Relaxed crystal structures

LuScO3 (R-3), relaxed in r2SCAN:
{"group": "R-3", "cell": {"a": 5.475, "c": 14.559}, "sites": [["Lu", "6c", 0, 0, 0.3601], ["Sc", "6c", 0, 0, 0.1466], ["O", "18f", 0.3036, 0.0142, 0.2479]]}

LuGaO3 (R-3), relaxed in r2SCAN:
{"group": "R-3", "cell": {"a": 5.289, "c": 14.261}, "sites": [["Lu", "6c", 0, 0, 0.3634], ["Ga", "6c", 0, 0, 0.1504], ["O", "18f", 0.3132, 0.0299, 0.245]]}

LuGaO3 (R3c), relaxed in r2SCAN:
{"group": "R3c", "cell": {"a": 5.333, "c": 13.588}, "sites": [["Lu", "6a", 0, 0, 0.285], ["Ga", "6a", 0, 0, 0.0079], ["O", "18b", 0.0688, 0.3488, 0.0756]]}

Lu2MgHfO6 (R-3), relaxed in r2SCAN:
{"group": "R-3", "cell": {"a": 5.451, "c": 29.142}, "sites": [["Mg", "6c", 0, 0, 0.0718], ["Lu", "6c", 0, 0, 0.1778], ["Lu", "6c", 0, 0, 0.318], ["Hf", "6c", 0, 0, 0.425], ["O", "18f", -0.3117, -0.0168, 0.1241], ["O", "18f", -0.2993, -0.0141, 0.6235]]}

LuAlO3 (Pnma), relaxed in HSEsol:
{"group": "Pbnm", "cell": {"a": 5.062, "b": 5.296, "c": 7.252}, "sites": [["Lu", "4c", 0.9839, 0.0635, 0.25], ["Al", "4b", 0.5, 0, 0], ["O", "4c", 0.0961, 0.4715, 0.25], ["O", "8d", 0.6993, 0.2991, 0.0499]]}

LuYSc2O6 (R-3), relaxed in r2SCAN:
{"group": "R-3", "cell": {"a": 5.509, "c": 29.25}, "sites": [["Sc", "6c", 0, 0, 0.0739], ["Lu", "6c", 0, 0, 0.1794], ["Y", "6c", 0, 0, 0.3179], ["Sc", "6c", 0, 0, 0.4266], ["O", "18f", -0.3037, -0.0112, 0.1239], ["O", "18f", -0.3053, -0.0244, 0.6235]]}

Lu3ScO6 (R-3), relaxed in r2SCAN:
{"group": "R-3", "cell": {"a": 5.555, "c": 29.396}, "sites": [["Sc", "6c", 0, 0, 0.0721], ["Lu", "6c", 0, 0, 0.1785], ["Lu", "6c", 0, 0, 0.3198], ["Lu", "6c", 0, 0, 0.4277], ["O", "18f", -0.2896, 0.0035, 0.1238], ["O", "18f", -0.3082, -0.0165, 0.6251]]}

Lu3ScO6 (R-3), relaxed in r2SCAN:
{"group": "R-3", "cell": {"a": 9.266, "c": 10.786}, "sites": [["Lu", "18f", 0.0411, 0.2666, 0.2062], ["Sc", "3a", 0, 0, 0], ["Sc", "3b", 0, 0, 0.5], ["O", "18f", 0.0258, 0.2112, 0.4024], ["O", "18f", 0.0279, 0.1865, 0.8771]]}

LuMgScTiO6 (R-3), relaxed in r2SCAN:
{"group": "R-3", "cell": {"a": 5.273, "c": 28.163}, "sites": [["Mg", "6c", 0, 0, 0.0747], ["Sc", "6c", 0, 0, 0.1774], ["Lu", "6c", 0, 0, 0.3168], ["Ti", "6c", 0, 0, 0.4254], ["O", "18f", -0.3225, -0.0181, 0.1252], ["O", "18f", -0.2957, -0.0198, 0.6216]]}

LuScO3 (Ibca), relaxed in r2SCAN:
{"group": "Ibca", "cell": {"a": 10.072, "b": 10.096, "c": 10.133}, "sites": [["Sc", "8b", 0.25, 0.25, 0.25], ["Sc", "8c", 0.9635, 0, 0.25], ["Lu", "8d", 0.25, 0.9665, 0], ["Lu", "8e", 0, 0.25, 0.964], ["O", "16f", 0.391, 0.152, 0.3762], ["O", "16f", 0.3825, 0.392, 0.1592], ["O", "16f", 0.1565, 0.3787, 0.3852]]}

LuScO3 (P-1), relaxed in r2SCAN:
{"group": "P-1", "cell": {"a": 6.324, "b": 6.379, "c": 6.398, "alpha": 91.73, "beta": 91.89, "gamma": 91.83}, "sites": [["Sc", "1a", 0, 0, 0], ["Sc", "1h", 0.5, 0.5, 0.5], ["Sc", "2i", 0.2472, 0.434, 0.9432], ["Lu", "2i", 0.9417, 0.2493, 0.4297], ["Lu", "2i", 0.4338, 0.9362, 0.2464], ["O", "2i", 0.4242, 0.5783, 0.1856], ["O", "2i", 0.1914, 0.425, 0.6004], ["O", "2i", 0.5884, 0.1907, 0.4292], ["O", "2i", 0.9053, 0.0342, 0.6903], ["O", "2i", 0.6893, 0.8914, 0.0314], ["O", "2i", 0.0402, 0.685, 0.912]]}
